Relaxed surfaces of HfMn2B4 (Immm)

Miller indices refer to the conventional cell with roughly a = 3.0 Å, b = 3.2 Å, c = 12.9 Å. A slab's termination, or an adsorbate's site, needn't be the most stable one. Unless it was free, the lattice is the bulk crystal's, which may come from another functional.

A (112) slab (20 B, 5 Hf and 10 Mn atoms, net moment 26.3 μB), relaxed in r2SCAN:
35
Lattice="4.4564 0 0 -0.1453 6.8833 0 0 0 24.2992" pbc="T T F"
B 1.203 1.43 7.655
B 0.016 5.215 7.673
Mn 3.389 1.923 7.754
Hf 2.217 6.104 7.84
B 0.144 0.1 8.046
Mn 1.14 3.44 8.27
B 3.41 4.041 8.359
B 3.562 0.665 9.568
B 2.372 4.548 9.725
Mn 1.313 1.226 9.793
Hf 0.146 5.445 10.05
Mn 3.549 2.747 10.332
B 2.364 6.324 10.291
B 1.327 3.287 10.506
B 1.341 6.872 11.694
Mn 3.698 0.532 11.88
B 0.291 3.832 11.857
Hf 2.519 4.729 12.15
Mn 1.485 2.042 12.419
B 0.29 5.625 12.442
B 3.697 2.585 12.605
B 3.71 6.171 13.793
B 2.674 3.134 14.008
Mn 1.488 6.71 13.968
Hf 0.435 4.012 14.249
Mn 3.87 1.348 14.506
B 2.665 4.909 14.575
B 1.621 1.909 14.731
B 1.627 5.416 15.941
Mn 3.897 6.017 16.029
B 0.582 2.474 16.253
Mn 1.794 0.651 16.546
Hf 2.82 3.353 16.459
B 3.98 1.143 16.644
B 0.565 4.242 16.626

A (110) slab (40 B, 10 Hf and 20 Mn atoms, net moment 52.6 μB), relaxed in r2SCAN:
70
Lattice="4.4564 0 0 0 13.0286 0 0 0 26.1173" pbc="T T F"
Hf 2.217 6.514 7.518
B 0.017 5.652 7.612
B 0.017 7.376 7.612
B 3.394 4.708 8.599
B 3.394 8.321 8.599
B 1.192 2.025 8.72
Mn 3.369 2.525 8.658
Mn 1.133 4.113 8.71
Mn 1.133 8.916 8.71
Mn 3.369 10.504 8.658
B 1.192 11.003 8.72
B 0.139 0.944 9.536
B 0.139 12.085 9.536
Hf 2.353 0 9.553
B 2.364 5.596 9.77
Hf 0.137 6.514 9.84
B 2.364 7.432 9.77
B 3.57 1.883 10.785
Mn 1.314 2.48 10.835
Mn 1.314 10.549 10.835
B 3.57 11.145 10.785
Mn 3.55 4.077 10.903
B 1.33 4.636 10.91
B 1.33 8.393 10.91
Mn 3.55 8.951 10.903
Hf 0.288 0 11.839
B 2.509 0.935 11.835
B 2.509 12.094 11.835
B 0.294 5.573 12.036
Hf 2.512 6.514 12.042
B 0.294 7.456 12.036
B 1.48 1.886 12.994
Mn 3.694 2.453 13.02
Mn 3.694 10.576 13.02
B 1.48 11.143 12.994
Mn 1.488 4.061 13.097
B 3.703 4.629 13.123
B 3.703 8.4 13.123
Mn 1.488 8.967 13.097
Hf 2.671 0 14.076
B 0.433 0.942 14.081
B 0.433 12.087 14.081
B 2.673 5.579 14.282
Hf 0.438 6.514 14.279
B 2.673 7.449 14.282
B 3.853 1.878 15.207
Mn 1.633 2.437 15.214
Mn 1.633 10.592 15.214
B 3.853 11.15 15.207
Mn 3.869 4.034 15.282
B 1.613 4.631 15.332
B 1.613 8.398 15.332
Mn 3.869 8.994 15.282
Hf 0.59 0 16.277
B 2.819 0.918 16.347
B 2.819 12.111 16.347
B 0.588 5.571 16.581
Hf 2.83 6.514 16.564
B 0.588 7.458 16.581
Mn 4.05 2.402 17.407
B 3.991 4.489 17.398
B 3.991 8.54 17.398
Mn 4.05 10.627 17.407
B 1.789 1.807 17.518
Mn 1.814 3.989 17.46
Mn 1.814 9.039 17.46
B 1.789 11.222 17.518
B 0.709 0.862 18.505
B 0.709 12.167 18.505
Hf 2.965 0 18.6

A (001) slab (8 B, 2 Hf and 4 Mn atoms, net moment 12.4 μB), relaxed in r2SCAN:
14
Lattice="3.0467 0 0 0 3.2523 0 0 0 26.4336" pbc="T T F"
Mn 1.523 0 7.462
B 0 1.626 8.078
B 1.523 1.626 9.009
Hf 0 0 9.949
B 1.523 1.626 10.908
B 0 1.626 11.845
Mn 1.523 0 12.419
Mn 0 1.626 14.015
B 1.523 0 14.589
B 0 0 15.526
Hf 1.523 1.626 16.485
B 0 0 17.425
B 1.523 0 18.356
Mn 0 1.626 18.972

A (015) slab (24 B, 6 Hf and 12 Mn atoms, net moment 33.2 μB), relaxed in r2SCAN:
42
Lattice="3.0467 0 0 1.5233 10.4184 0 0 0 26.0866" pbc="T T F"
B 3.047 7.624 7.596
B 1.523 3.263 7.728
Mn 1.523 1.138 7.919
Hf 3.047 5.074 7.856
B 1.523 6.955 8.035
Mn 1.523 9.149 8.057
B 3.047 2.697 8.248
B 3.047 10.055 9.54
B 1.523 5.747 9.636
Mn 1.523 3.559 9.894
Hf 3.047 7.609 9.995
Mn 3.047 1.295 10.105
B 1.523 9.469 10.283
B 3.047 5.157 10.358
B 1.523 2.19 11.575
B 1.523 8.29 11.751
Mn 1.523 6.063 11.891
Hf 3.047 10.155 12.026
Mn 3.047 3.818 12.139
B 3.047 1.598 12.309
B 3.047 7.697 12.477
B 1.523 4.728 13.61
B 3.047 0.408 13.778
Mn 1.523 8.606 13.948
Hf 1.523 2.27 14.061
Mn 3.047 6.362 14.195
B 3.047 4.135 14.335
B 3.047 10.234 14.512
B 1.523 7.268 15.728
B 3.047 2.956 15.803
Mn 3.047 0.711 15.982
Hf 1.523 4.816 16.092
Mn 3.047 8.866 16.193
B 1.523 2.369 16.547
B 3.047 6.678 16.45
B 1.523 9.727 17.839
Mn 3.047 3.275 18.029
B 3.047 5.469 18.051
Mn 1.523 0.868 18.168
Hf 1.523 7.351 18.231
B 3.047 9.161 18.359
B 1.523 4.8 18.491
